Relaxed structures from a DFT study of interstitial P in ScAl7N8 (Cm)

They can include metastable forms and reference structures, such as a clean host or a free molecule. Learned potentials proposed many of the starting structures, and made any amorphous part.

A periodic cell (Al28N32PSc4, charge -3), relaxed in r2SCAN:
65
Lattice="-5.0116 6.3218 5.4805 5.0116 6.3218 -5.4805 -5.0257 6.3218 -5.484" pbc="T T T"
N -1.299 12.616 -9.078
Al -0.1 11.186 -8.276
N -0.669 9.468 -7.482
Al -2.324 12.612 -7.474
Al -2.539 9.448 -7.355
Al -2.537 15.782 -7.357
Al 2.501 9.468 -7.33
N -0.402 12.613 -6.963
N -3.052 9.513 -5.555
N -2.935 12.616 -5.554
N -3.053 15.717 -5.557
Sc -0.003 9.42 -5.53
N 2.075 9.486 -5.479
Sc 4.816 6.296 -5.41
Al -2.699 7.921 -4.555
N -5.411 8.215 -4.646
N -5.616 11.023 -4.567
Al -2.457 11.047 -4.646
N -5.615 14.208 -4.567
Al -2.456 14.184 -4.648
N -5.414 17.022 -4.641
N -0.82 7.841 -4.531
N -0.592 11.071 -4.47
Al 2.755 7.917 -4.393
N -3.116 10.987 -2.861
N -3.114 14.242 -2.862
Al -0.063 4.74 -2.832
Al -5.111 7.719 -2.8
Al -0.059 7.847 -2.832
Al -5.036 11.015 -2.806
Al -5.035 14.216 -2.807
N 1.814 4.642 -2.698
N -3.182 4.71 -2.722
N -3.18 7.876 -2.724
N 1.816 7.942 -2.698
Al -0.004 10.996 -2.733
Al -2.46 12.615 -2.145
N -0.725 6.294 -2.023
N -5.678 9.436 -2.003
N -5.737 12.616 -1.97
N -0.597 12.614 -2.022
N -0.609 3.174 -1.894
Al -2.509 9.441 -1.85
N -0.608 9.412 -1.892
Al -7.615 12.615 -1.912
Al -2.625 6.293 -1.842
Al 0.061 3.29 -0.12
Sc 0.029 6.293 -0.127
Al 0.058 9.303 -0.116
N -8.009 12.614 -0.051
P -3.275 12.617 -0.115
N -2.937 9.42 0.001
Sc -5.015 9.489 -0.05
Al -5.578 12.614 -0.047
N -3.007 6.293 0.068
Al -4.925 6.292 0.208
Al -2.459 4.707 0.919
Al -2.458 7.878 0.919
Al -7.715 10.986 0.927
N -5.835 11.066 0.95
N -5.602 7.836 1.009
Al -2.263 10.986 1.085
N -3.125 4.705 2.719
Al -5.015 7.911 2.747
N -3.125 7.882 2.719

A periodic cell (Al28N32PSc4, charge -1), relaxed in r2SCAN:
65
Lattice="-5.0116 6.3218 5.4805 5.0116 6.3218 -5.4805 -5.0257 6.3218 -5.484" pbc="T T T"
Al 0.074 11.002 -8.126
N -0.609 9.428 -7.356
Al -2.505 9.414 -7.263
Al -2.425 12.626 -7.324
N -0.536 12.609 -7.311
Sc 0.153 9.281 -5.451
N -3.179 9.476 -5.522
N 2.259 9.61 -5.506
Sc -4.927 12.621 -5.48
N -2.861 12.628 -5.49
Al -4.947 15.738 -5.458
N -3.036 15.803 -5.48
Al -0.531 6.484 -5.354
N 1.115 7.278 -5.218
Al -2.403 10.967 -4.661
N -0.52 11.078 -4.584
Al -2.395 14.25 -4.624
Al -2.764 7.949 -4.481
N -5.577 7.989 -4.469
N -5.564 11.007 -4.469
N -5.543 14.255 -4.476
Al 2.569 8.091 -4.445
N -5.451 17.186 -4.417
N -0.987 8.004 -4.312
N -3.012 10.946 -2.89
Al 0.011 7.882 -2.752
Al 0.088 11.014 -2.819
N -3.026 14.238 -2.818
N -3.068 4.716 -2.677
N 1.955 4.687 -2.663
Al 0.026 4.763 -2.741
Al -5.028 7.911 -2.667
Al -4.942 11.07 -2.712
Al -4.957 14.186 -2.699
N -3.175 7.885 -2.63
N 1.966 7.92 -2.646
Al -2.313 12.586 -2.262
N -0.466 12.633 -2.109
N -0.503 3.14 -1.877
N -0.597 6.318 -1.914
Al -2.39 9.439 -1.85
N -5.613 9.512 -1.899
Al -7.542 12.624 -1.861
Al -2.39 3.146 -1.849
Al -2.493 6.314 -1.822
Al -7.49 9.511 -1.807
N -0.483 9.49 -1.805
N -5.648 12.63 -1.835
P -2.99 12.287 -0.202
Al -0.06 3.184 0.001
Al -4.962 6.309 0.008
N -3.016 6.307 0.018
N -2.803 9.345 0.004
Sc -4.876 9.653 0
N -8.027 12.641 -0.009
Sc -0.187 12.588 -0.044
Al -2.402 4.786 0.945
Al -2.394 7.82 0.936
N -5.527 7.881 0.895
Al -7.594 11.057 0.973
N -5.736 11.191 1.044
Al -2.268 10.727 1.143
N -3.046 4.72 2.729
Al -4.912 7.919 2.659
N -3.034 7.89 2.721

A periodic cell (Al28N32PSc4, charge +1), relaxed in r2SCAN:
65
Lattice="-5.0116 6.3218 5.4805 5.0116 6.3218 -5.4805 -5.0257 6.3218 -5.484" pbc="T T T"
Al 0.104 11.01 -8.208
N -0.602 9.468 -7.469
Al -2.508 9.591 -7.328
Al -2.532 15.801 -7.339
N -0.323 12.649 -7.112
P -1.931 12.12 -6.661
Al -0.021 6.341 -5.487
Sc 4.952 6.341 -5.455
Sc -0.042 9.537 -5.513
N 2.037 9.55 -5.513
Sc -4.962 12.639 -5.455
N -3.06 15.783 -5.482
N 1.963 6.332 -5.435
Al -4.99 9.483 -5.43
N -3.071 9.489 -5.447
Al -4.989 15.798 -5.447
N -2.839 12.67 -5.259
N -0.671 7.842 -4.574
Al -2.532 7.882 -4.593
Al 2.537 8.006 -4.613
N -5.576 10.978 -4.486
Al -2.402 11.019 -4.454
N -5.557 14.301 -4.504
Al -2.404 14.286 -4.462
N -5.606 17.29 -4.457
N -5.632 8.008 -4.44
N -0.5 11.178 -4.402
N 1.627 4.49 -3.061
Al -0.208 4.576 -2.854
N 1.741 8.098 -2.928
Al -0.135 8.088 -2.835
N -2.999 4.747 -2.744
Al -4.968 7.933 -2.697
N -3.035 7.892 -2.738
Al -4.997 11.037 -2.717
N -3.091 11.035 -2.686
Al 0.078 11.116 -2.662
Al -4.975 14.225 -2.738
N -3.078 14.246 -2.698
Al 1.584 6.307 -2.603
N -0.385 6.331 -2.036
N -5.657 9.462 -1.923
N -0.634 12.666 -1.909
Al -2.468 3.148 -1.809
N -0.585 3.116 -1.769
Al -2.435 6.331 -1.848
Al -2.452 9.483 -1.836
N -0.56 9.549 -1.79
N -5.537 12.643 -1.839
Al -2.514 12.646 -1.844
Al -7.451 12.671 -1.827
N -2.91 9.413 -0.063
N -2.872 6.332 0.032
Sc -4.975 9.504 0.003
N -8.046 12.654 -0.034
Al -4.769 6.352 0.209
Al -2.458 10.969 0.832
Al -7.552 11.089 0.86
N -5.721 11.174 0.881
Al -2.421 4.726 0.971
N -5.528 7.851 1.038
Al -2.399 7.935 0.977
N -3.037 4.781 2.777
Al -4.934 7.898 2.803
N -3.033 7.911 2.778

A periodic cell (Al28N32PSc4, charge +3), relaxed in r2SCAN:
65
Lattice="-5.0116 6.3218 5.4805 5.0116 6.3218 -5.4805 -5.0257 6.3218 -5.484" pbc="T T T"
Al 0.219 11.196 -8.142
N -0.611 9.483 -7.613
Al -2.782 9.482 -7.315
Al -2.474 12.675 -7.311
N -0.533 12.66 -7.317
Al -4.705 15.801 -5.667
Al 0.013 6.354 -5.476
N -3.045 9.481 -5.472
Sc -0.068 9.48 -5.538
N 2.013 9.481 -5.503
Al 0.013 12.608 -5.475
N -2.981 12.668 -5.481
N -2.843 15.801 -5.512
Al -5.002 9.482 -5.441
Al -2.493 7.881 -4.559
Al 2.531 7.915 -4.563
Al -2.492 11.08 -4.558
N -0.604 7.831 -4.531
N -5.616 7.964 -4.539
N -5.615 10.999 -4.539
N -0.604 11.13 -4.532
Al -2.392 14.171 -4.537
N -5.489 14.49 -4.432
N -5.473 17.114 -4.431
P -6.23 15.807 -3.721
Al -4.971 7.928 -2.784
N -3.075 7.908 -2.757
Al 0.036 7.893 -2.777
N 1.934 7.892 -2.758
Al -4.97 11.035 -2.783
N -3.074 11.053 -2.757
Al 0.036 11.071 -2.777
N -2.969 4.746 -2.714
Al -0.035 4.795 -2.679
N 1.858 4.812 -2.671
Al -4.798 14.091 -2.662
N -2.974 14.217 -2.715
N -5.637 9.481 -2.052
Al -7.479 9.481 -1.964
N -0.616 6.376 -1.906
Al -2.465 9.481 -1.866
N -0.618 12.588 -1.907
Al -2.389 3.159 -1.799
N -0.494 3.158 -1.81
Al -2.473 6.379 -1.832
N -0.513 9.482 -1.843
Al -7.485 12.611 -1.832
N -5.546 12.624 -1.838
Al -2.475 12.583 -1.832
Sc -5.213 9.482 -0.089
N -3.134 9.48 -0.109
N -3.046 6.318 -0.004
Sc -0.047 6.376 0.02
N -7.993 12.616 -0.001
N -3.045 12.641 -0.002
Sc -0.047 12.587 0.02
Al -2.48 4.725 0.917
Al -2.912 7.925 0.933
Al -2.919 11.034 0.938
Al -7.405 11.111 0.942
N -5.51 7.777 0.996
N -5.51 11.187 0.996
N -3.078 4.749 2.722
Al -5.043 7.845 2.8
N -3.15 7.832 2.804

A periodic cell (Al28N32PSc4, charge +5), relaxed in r2SCAN:
65
Lattice="-5.0116 6.3218 5.4805 5.0116 6.3218 -5.4805 -5.0257 6.3218 -5.484" pbc="T T T"
Al 0.094 11.012 -8.161
N -0.605 9.486 -7.386
Al -2.477 9.475 -7.286
P -2.352 12.634 -7.253
N -0.662 12.649 -7.29
Al 2.54 9.385 -7.232
N -2.845 12.637 -5.673
Sc -4.907 6.339 -5.5
N -2.747 6.328 -5.488
N -2.978 15.787 -5.45
Sc 0.024 9.437 -5.435
N 2.084 9.441 -5.417
Al -4.919 9.495 -5.417
N -2.975 9.488 -5.445
Sc -4.982 12.639 -5.428
Al -4.912 15.785 -5.425
N 2.178 6.31 -5.317
Al 2.772 7.96 -4.57
N -5.438 7.995 -4.453
N -5.581 10.967 -4.5
Al -2.409 11.055 -4.519
N -0.559 11.139 -4.489
Al -2.408 14.227 -4.523
N -5.574 14.317 -4.502
N -5.383 17.302 -4.461
N -0.477 7.702 -4.373
Al -2.506 7.95 -4.435
Al 0.933 6.252 -3.909
N 2.034 4.996 -2.678
N 1.993 7.652 -2.657
Al -4.941 7.964 -2.685
Al -4.974 11.047 -2.739
N -3.066 11.081 -2.725
Al 0.036 11.094 -2.726
Al -4.977 14.241 -2.741
N -3.072 14.195 -2.727
N -2.986 4.721 -2.632
Al -0.38 4.651 -2.555
N -3.044 7.927 -2.639
Al -0.122 7.994 -2.551
Al -7.528 12.649 -2.003
N -0.589 6.337 -1.895
N -5.619 9.491 -1.895
N -5.618 12.645 -1.926
N -0.589 12.645 -1.908
Al -2.495 6.352 -1.756
Al -7.476 9.513 -1.797
Al -2.441 9.548 -1.774
N -0.516 9.554 -1.753
Al -2.489 12.637 -1.788
N -0.544 3.071 -1.736
Al -5.838 12.651 -0.128
N -3.031 6.325 0.047
Sc -4.953 9.526 0.045
Al -4.954 6.326 0.108
N -2.887 9.524 0.053
Al -2.442 4.714 0.945
Al -2.433 7.929 0.947
Al -2.188 10.997 0.909
N -5.57 7.834 0.991
Al -7.557 11.015 1.014
N -5.516 11.248 1.091
N -3.08 4.702 2.746
N -3.082 7.951 2.744
Al -4.978 7.877 2.754

A periodic cell (Al28N32PSc4, charge -2, atomic moments summing to 0.5 μB), relaxed in r2SCAN:
65
Lattice="-5.0116 6.3218 5.4805 5.0116 6.3218 -5.4805 -5.0257 6.3218 -5.484" pbc="T T T"
Al 0.084 10.991 -8.115
Al -2.497 9.426 -7.274
N -0.602 9.416 -7.349
Al -2.412 12.619 -7.337
N -0.525 12.603 -7.308
N -3.181 9.514 -5.544
N 2.274 9.569 -5.503
Sc -4.92 12.626 -5.506
N -2.857 12.621 -5.497
Al -4.938 15.733 -5.47
N -3.031 15.791 -5.482
Sc 0.146 9.248 -5.438
Al -0.615 6.492 -5.344
N 1.014 7.254 -5.047
Al -2.397 10.969 -4.65
N -0.512 11.067 -4.587
Al -2.394 14.237 -4.626
Al -2.872 7.952 -4.486
Al 2.639 8.045 -4.455
N -5.567 11.029 -4.476
N -5.549 14.246 -4.49
N -5.461 8.053 -4.43
N -5.421 17.144 -4.386
N -1.085 8.036 -4.323
N -3.02 10.962 -2.871
Al 0.038 4.76 -2.767
Al 0.049 7.852 -2.843
Al 0.089 11.012 -2.817
N -3.034 14.234 -2.828
N -3.057 4.713 -2.665
N 1.968 4.684 -2.698
Al -4.947 11.08 -2.714
Al -4.964 14.185 -2.712
Al -5.011 7.925 -2.64
N -3.168 7.892 -2.589
N 2.018 7.922 -2.635
Al -2.316 12.589 -2.212
N -0.46 12.639 -2.151
N -0.499 3.142 -1.888
N -0.579 6.317 -1.944
N -5.612 9.531 -1.89
Al -7.561 12.623 -1.855
Al -2.385 3.134 -1.849
Al -2.477 6.318 -1.828
Al -7.484 9.51 -1.805
Al -2.369 9.453 -1.838
N -0.458 9.465 -1.826
N -5.655 12.637 -1.836
P -2.898 12.419 -0.12
Sc -0.339 12.572 -0.052
Al -0.045 3.207 -0.005
Al -4.957 6.296 0.008
N -3.01 6.292 0.016
N -2.823 9.342 0.006
Sc -4.891 9.646 0.005
N -8.034 12.632 -0.018
Al -2.403 4.766 0.938
Al -2.398 7.818 0.928
N -5.527 7.87 0.886
Al -7.628 11.058 0.967
N -5.76 11.176 1.034
Al -2.249 10.747 1.08
N -3.042 4.715 2.723
Al -4.907 7.92 2.651
N -3.029 7.894 2.715

A periodic cell (Al28N32PSc4, atomic moments summing to 0.5 μB), relaxed in r2SCAN:
65
Lattice="-5.0116 6.3218 5.4805 5.0116 6.3218 -5.4805 -5.0257 6.3218 -5.484" pbc="T T T"
Al 0.073 11.014 -8.113
N -0.628 9.435 -7.383
Al -2.446 12.637 -7.355
Al -2.514 9.43 -7.306
N -0.538 12.637 -7.323
Sc 4.879 6.316 -5.468
Sc 0.05 9.341 -5.457
N 2.147 9.423 -5.456
Al -4.964 9.53 -5.487
N -3.066 9.489 -5.521
Sc -4.974 12.637 -5.479
N -2.901 12.638 -5.519
Al -4.962 15.744 -5.487
N -3.063 15.787 -5.521
Al -0.792 6.317 -5.397
N 2.767 6.315 -4.909
Al -2.42 11.025 -4.666
Al -2.419 14.25 -4.666
N -0.542 11.103 -4.568
Al -2.68 7.968 -4.463
N -5.624 10.984 -4.525
N -5.624 14.291 -4.526
N -0.819 7.874 -4.383
N -5.359 8.085 -4.422
N -5.361 17.189 -4.422
Al 2.796 8.058 -4.345
N -3.067 10.977 -2.897
N -3.066 14.299 -2.898
Al 0.033 11.045 -2.789
Al -5.003 11.052 -2.77
Al -5.003 14.222 -2.771
Al 0.012 4.741 -2.728
N 1.937 4.692 -2.682
Al 0.009 7.89 -2.728
N 1.935 7.937 -2.682
N -3.078 4.713 -2.613
Al -4.939 7.938 -2.632
N -3.079 7.918 -2.61
Al -2.44 12.637 -2.276
N -0.597 12.636 -2.026
N -0.588 6.315 -1.918
N -5.64 9.518 -1.903
Al -7.574 12.637 -1.929
N -5.699 12.637 -1.93
Al -2.411 3.121 -1.825
N -0.517 3.133 -1.826
Al -2.472 6.315 -1.809
Al -7.526 9.522 -1.827
Al -2.411 9.51 -1.826
N -0.517 9.499 -1.824
P -3.587 12.642 -0.4
Al -4.977 6.314 -0.003
N -3.038 6.316 0.014
N -2.866 9.53 0.023
Sc -4.963 9.608 0.024
N -7.903 12.638 -0.01
Al -2.466 4.734 0.914
N -5.554 7.847 0.914
Al -2.466 7.897 0.914
Al -7.687 10.988 1.016
Al -2.217 10.894 1.134
N -5.825 11.082 1.095
N -3.098 4.729 2.711
Al -4.978 7.907 2.693
N -3.098 7.902 2.711

A periodic cell (Al28N32PSc4, charge +2, atomic moments summing to 0.5 μB), relaxed in r2SCAN:
65
Lattice="-5.0116 6.3218 5.4805 5.0116 6.3218 -5.4805 -5.0257 6.3218 -5.484" pbc="T T T"
Sc -0.044 12.571 -10.901
Al 0.261 11.15 -7.936
N -0.721 9.414 -7.632
Al -2.77 9.472 -7.307
Al -2.488 12.681 -7.318
N -0.573 12.726 -7.349
Sc -0.02 9.587 -5.585
Al -4.674 15.804 -5.647
Al 0.007 6.376 -5.485
Al -5.013 9.479 -5.453
N -3.065 9.485 -5.467
N 2.07 9.463 -5.479
Al 0.031 12.533 -5.522
N -3.006 12.664 -5.483
N -2.807 15.789 -5.52
Al -2.47 7.895 -4.57
N -0.594 7.854 -4.557
Al 2.541 7.899 -4.556
Al -2.507 11.081 -4.55
N -5.607 7.966 -4.546
N -5.607 11.002 -4.543
N -0.641 11.143 -4.472
Al -2.387 14.145 -4.532
N -5.505 14.5 -4.452
N -5.329 17.109 -4.371
P -6.216 15.86 -3.749
Al -4.969 7.935 -2.797
N -3.066 7.917 -2.768
Al 0.028 7.911 -2.802
N 1.919 7.898 -2.763
Al -4.97 11.041 -2.786
Al 0.023 11.079 -2.754
N -2.903 4.754 -2.735
Al -0.06 4.792 -2.673
N 1.832 4.804 -2.654
N -3.081 11.059 -2.744
Al -4.835 14.097 -2.678
N -2.996 14.22 -2.709
N -5.642 9.492 -2.076
Al -7.479 9.481 -1.981
N -0.61 6.392 -1.923
Al -2.467 9.484 -1.861
N -0.62 12.595 -1.872
N -0.499 3.146 -1.822
Al -2.393 3.169 -1.791
Al -2.463 6.384 -1.844
N -0.509 9.486 -1.821
Al -7.488 12.619 -1.843
N -5.553 12.62 -1.85
Al -2.478 12.588 -1.815
Sc -5.253 9.437 -0.107
N -3.179 9.464 -0.131
N -3.01 6.327 -0.006
Sc -0.069 6.387 0.011
N -7.968 12.622 -0.012
N -3.047 12.624 0.011
Al -2.471 4.725 0.912
Al -2.903 7.932 0.923
Al -7.387 11.116 0.935
N -5.509 7.727 0.986
Al -3.034 11.001 0.95
N -5.465 11.173 0.975
N -3.085 4.754 2.721
Al -5.046 7.832 2.791
N -3.159 7.836 2.789

A periodic cell (Al28N32PSc4, charge +4, atomic moments summing to 0.7 μB), relaxed in r2SCAN:
65
Lattice="-5.0116 6.3218 5.4805 5.0116 6.3218 -5.4805 -5.0257 6.3218 -5.484" pbc="T T T"
Al 0.207 11.198 -8.156
N -0.671 9.483 -7.645
Al -2.815 9.481 -7.262
Al -2.465 12.673 -7.313
N -0.537 12.653 -7.324
Al -4.706 15.803 -5.677
Al -0.003 6.381 -5.491
N 1.953 6.361 -5.506
Sc -0.077 9.481 -5.547
N 2.008 9.481 -5.514
Al -0.002 12.583 -5.49
N -2.977 12.663 -5.48
N -2.846 15.802 -5.505
Al -5.011 9.481 -5.428
N -3.056 9.481 -5.44
Al 2.533 7.929 -4.564
N -0.61 7.842 -4.527
Al -2.495 7.884 -4.534
N -5.614 7.964 -4.53
N -5.614 10.998 -4.53
Al -2.496 11.078 -4.535
N -0.61 11.12 -4.528
Al -2.378 14.169 -4.546
N -5.548 14.491 -4.439
N -5.538 17.116 -4.439
P -6.231 15.807 -3.746
Al -4.968 7.927 -2.775
Al 0.044 7.891 -2.779
N 1.94 7.888 -2.758
Al -4.968 11.036 -2.774
Al 0.043 11.071 -2.78
N -2.978 4.737 -2.735
Al -0.026 4.785 -2.678
N 1.896 4.776 -2.693
N -3.071 7.914 -2.726
N -3.071 11.049 -2.726
Al -4.809 14.088 -2.675
N -2.981 14.225 -2.735
Al -7.474 9.481 -1.96
N -5.624 9.481 -2.031
N -0.605 6.362 -1.912
N -0.605 12.6 -1.912
Al -2.387 3.159 -1.807
N -0.481 3.158 -1.81
Al -2.468 6.363 -1.842
Al -2.434 9.481 -1.844
N -0.502 9.481 -1.843
Al -7.477 12.611 -1.833
N -5.549 12.631 -1.844
Al -2.469 12.6 -1.842
Sc -5.183 9.479 -0.082
N -3.057 6.28 -0.025
Sc -0.045 6.365 0.017
N -3.037 9.482 -0.006
N -7.986 12.62 0.001
Sc -0.044 12.598 0.016
Al -2.479 4.711 0.917
Al -2.971 7.845 0.921
Al -7.387 11.113 0.934
Al -2.988 11.118 0.922
N -5.475 7.772 0.986
N -5.469 11.189 0.986
N -3.072 4.752 2.723
Al -5.036 7.854 2.799
N -3.115 7.864 2.786

A periodic cell (Al28N32PSc4, charge +5), relaxed in r2SCAN:
65
Lattice="-5.0116 6.3218 5.4805 5.0116 6.3218 -5.4805 -5.0257 6.3218 -5.484" pbc="T T T"
Al -0.145 10.982 -8.151
N -0.614 9.401 -7.406
Al -2.53 15.791 -7.355
Al -2.486 9.381 -7.305
Al -2.436 12.646 -7.298
N -0.52 12.598 -7.33
N -3.098 9.461 -5.506
N 2.002 9.459 -5.538
N -3.002 12.653 -5.514
Sc -0.078 9.387 -5.449
Al -0.042 12.571 -5.441
N -2.753 15.893 -5.403
Al -2.706 7.943 -4.566
N -5.655 10.964 -4.553
Al -2.526 11.063 -4.586
N -0.765 7.594 -4.514
N -5.594 7.981 -4.512
Al 2.559 7.973 -4.534
N -0.648 11.074 -4.524
N -5.746 14.198 -4.492
Al -2.466 14.164 -4.532
N -5.06 17.092 -4.547
Al -1.467 5.897 -3.891
N -2.972 4.698 -2.989
Al -5.035 11.012 -2.797
N -3.143 11.026 -2.785
Al -0.002 11.013 -2.768
Al -5.015 14.182 -2.793
N -3.114 14.204 -2.772
N 2.076 4.698 -2.662
Al -5.04 7.88 -2.75
N -3.143 7.852 -2.749
Al -0.004 7.871 -2.734
N 1.89 7.864 -2.739
Al 0.201 4.602 -2.572
N -0.777 6.201 -2.096
N -5.66 9.44 -1.982
Al -2.505 12.602 -1.98
N -0.637 12.573 -1.99
Al -2.437 3.07 -1.867
N -0.639 9.418 -1.885
Al -2.563 9.469 -1.937
N -0.538 3.086 -1.834
Al -7.473 12.523 -1.817
N -5.563 12.596 -1.849
Al -2.693 6.342 -1.739
Al -4.787 12.702 -0.178
Sc -0.065 6.302 -0.063
Al -0.015 3.147 0.008
N -3.129 6.251 0.032
Al -0.798 9.37 -0.027
Sc -5.212 9.451 -0.023
N -2.828 9.47 0.009
Sc -0.388 12.598 -0.032
N -2.854 12.665 -0.047
N -7.982 12.333 0.178
P -8.42 10.824 0.849
Al -2.511 4.68 0.928
N -5.587 7.758 0.982
Al -2.598 7.781 1.023
Al -3.094 11.075 0.959
N -5.044 11.223 1.017
N -3.111 4.693 2.748
Al -4.989 7.815 2.75
N -3.1 7.795 2.843

A periodic cell (Al28N32PSc4, charge +5), relaxed in r2SCAN:
65
Lattice="-5.0116 6.3218 5.4805 5.0116 6.3218 -5.4805 -5.0257 6.3218 -5.484" pbc="T T T"
Al 0.036 11.115 -8.219
N -0.632 9.56 -7.477
Al -2.509 9.529 -7.31
Al -2.448 12.671 -7.276
N -0.536 12.668 -7.305
Sc -3.98 16.891 -6.218
Al 0.011 6.398 -5.459
N 1.893 6.403 -5.484
Al -4.985 9.511 -5.481
N -3.066 9.499 -5.459
Sc -0.03 9.503 -5.516
N -2.971 12.709 -5.474
N 2.059 9.477 -5.448
Sc -5.051 12.712 -5.424
N -5.596 17.605 -4.677
N -5.533 7.75 -4.641
Al 2.493 7.908 -4.574
Al -2.517 11.121 -4.582
N -0.66 7.838 -4.495
Al -2.51 7.958 -4.519
N -5.622 10.95 -4.475
N -0.642 11.18 -4.528
Al -2.386 14.186 -4.49
N -5.768 14.345 -4.42
Al -4.906 7.823 -2.757
N 1.966 7.901 -2.758
Al -4.941 11.108 -2.752
Al -0.18 11.142 -2.821
N -3.078 4.756 -2.693
N 1.946 4.798 -2.677
N -3.057 7.887 -2.736
Al 0.016 7.903 -2.725
N -3.027 11.145 -2.736
Al -4.995 14.297 -2.73
N -3.067 14.265 -2.717
Al 0.057 4.81 -2.633
Al -7.213 9.355 -2.015
N -5.403 9.445 -2.041
N -0.616 6.375 -1.878
Al -2.634 9.513 -1.917
Al -7.458 12.706 -1.851
Al -2.453 3.187 -1.792
N -0.549 3.206 -1.79
Al -2.488 6.336 -1.784
N -0.607 9.556 -1.755
N -5.586 12.665 -1.799
Al -2.567 12.706 -1.783
N -0.539 12.665 -1.562
P -0.052 0.085 0.049
Al -4.988 6.32 0.013
N -3.066 6.292 0.048
N -7.506 9.527 -0.017
Sc -5.137 9.474 0.032
N -2.915 9.541 0.044
N -8.33 12.575 0.027
Al -1.062 9.48 0.101
Al -2.474 4.717 0.938
N -5.46 11.239 1.042
Al -2.74 11.231 0.993
N -5.501 7.756 1.109
Al -2.655 7.814 1.053
Al -7.279 11.124 1.148
N -3.129 4.708 2.858
N -3.111 7.909 2.856
Al -4.974 7.957 2.868

A periodic cell (Al28N32PSc4, charge -1), relaxed in r2SCAN:
65
Lattice="-5.0116 6.3218 5.4805 5.0116 6.3218 -5.4805 -5.0257 6.3218 -5.484" pbc="T T T"
Al -0.01 11.049 -8.128
N -0.607 9.449 -7.369
Al -2.483 9.456 -7.279
Al -2.427 12.66 -7.317
N -0.537 12.68 -7.304
P 2.134 6.555 -5.623
N -3.003 6.324 -5.478
Sc 4.823 6.345 -5.499
Sc 0.095 9.356 -5.464
Al -4.946 9.541 -5.452
N -3.032 9.485 -5.469
N 2.166 9.613 -5.458
Sc -4.934 12.652 -5.479
N -2.869 12.659 -5.482
N -3.177 15.796 -5.514
Al -2.409 11.045 -4.609
N -0.53 11.107 -4.564
Al -2.41 14.313 -4.642
Al -2.573 7.909 -4.501
N -5.555 11.021 -4.469
N -5.569 14.263 -4.463
N -0.705 7.781 -4.443
N -5.47 8.095 -4.422
N -5.532 17.256 -4.44
Al 2.719 8.229 -4.341
N -3.023 14.328 -2.861
Al 0.013 4.765 -2.755
N -3.035 11.05 -2.808
Al 0.095 11.053 -2.803
N -3.068 7.926 -2.676
Al 0.031 7.881 -2.738
Al -4.942 7.963 -2.651
N 1.955 7.956 -2.658
Al -4.964 11.101 -2.69
Al -4.953 14.216 -2.709
N 1.971 4.72 -2.638
N -3.172 4.751 -2.606
Al -2.316 12.693 -2.239
N -0.462 12.661 -2.09
N -0.599 6.33 -1.914
N -5.621 9.534 -1.869
N -0.505 9.502 -1.871
Al -7.543 12.664 -1.85
Al -2.397 3.197 -1.827
N -0.488 3.155 -1.794
Al -2.494 6.328 -1.814
Al -7.515 9.545 -1.771
Al -2.392 9.499 -1.841
N -5.643 12.663 -1.822
Al -4.968 6.346 0.017
N -3.022 6.338 0.026
N -2.749 9.361 -0.018
Al -0.051 9.439 0.008
Sc -4.86 9.687 0.041
Al -5.57 12.474 0.137
N -3.941 11.683 0.301
Al -2.405 4.82 0.944
N -5.538 7.89 0.914
Al -2.406 7.858 0.951
Al -2.418 10.879 1.04
Al -7.795 11.006 1.014
N -6.018 10.948 1.181
N -3.037 4.754 2.734
N -3.045 7.925 2.737
Al -4.924 7.952 2.677

A periodic cell (Al28N32PSc4, charge +4, atomic moments summing to 0.5 μB), relaxed in r2SCAN:
65
Lattice="-5.0116 6.3218 5.4805 5.0116 6.3218 -5.4805 -5.0257 6.3218 -5.484" pbc="T T T"
Al -0.168 10.974 -8.201
N -0.633 9.405 -7.418
Al -2.507 9.384 -7.3
Al -2.436 12.638 -7.307
N -0.515 12.587 -7.337
N 2.051 6.445 -5.588
Sc -0.08 9.39 -5.465
N -3.109 9.453 -5.496
N 1.998 9.492 -5.545
N -2.983 12.658 -5.512
Al -0.039 12.56 -5.444
N -2.616 15.894 -5.409
Al -2.724 7.922 -4.575
Al 2.536 7.993 -4.55
N -5.655 10.963 -4.564
Al -2.525 11.056 -4.586
N -4.91 16.988 -4.551
N -0.771 7.614 -4.505
N -5.613 7.96 -4.511
N -0.648 11.067 -4.518
N -5.779 14.194 -4.502
Al -2.427 14.166 -4.541
Al -1.439 5.92 -3.875
N -2.911 4.707 -2.98
N -3.144 7.845 -2.752
Al -5.039 7.872 -2.76
Al -5.037 11.013 -2.808
N -3.151 11.034 -2.792
Al -5.03 14.19 -2.811
N -3.125 14.229 -2.806
Al -0.002 7.89 -2.726
N 1.892 7.873 -2.737
Al -0.017 11.013 -2.749
Al 0.189 4.594 -2.581
N 2.034 4.697 -2.623
N -0.762 6.219 -2.084
N -5.629 9.439 -1.986
Al -2.535 12.628 -1.99
N -0.667 12.555 -1.96
Al -2.438 3.079 -1.873
N -0.658 9.421 -1.874
Al -7.506 9.466 -1.876
Al -2.582 9.471 -1.935
N -5.581 12.596 -1.875
N -0.545 3.075 -1.832
Al -7.486 12.519 -1.802
Al -2.687 6.333 -1.744
Al -4.822 12.712 -0.195
Sc -0.052 6.311 -0.062
Al -0.028 3.123 0.01
N -3.131 6.248 0.026
Al -0.841 9.396 -0.008
Sc -5.189 9.464 -0.008
N -2.862 9.463 0.007
Sc -0.565 12.473 0.058
N -7.915 12.324 0.185
P -8.321 10.809 0.843
Al -2.512 4.691 0.931
N -5.552 7.745 0.995
Al -2.632 7.782 1.025
Al -2.995 11.147 0.955
N -5.024 11.245 1.021
N -3.117 4.685 2.756
Al -4.997 7.786 2.785
N -3.109 7.788 2.857
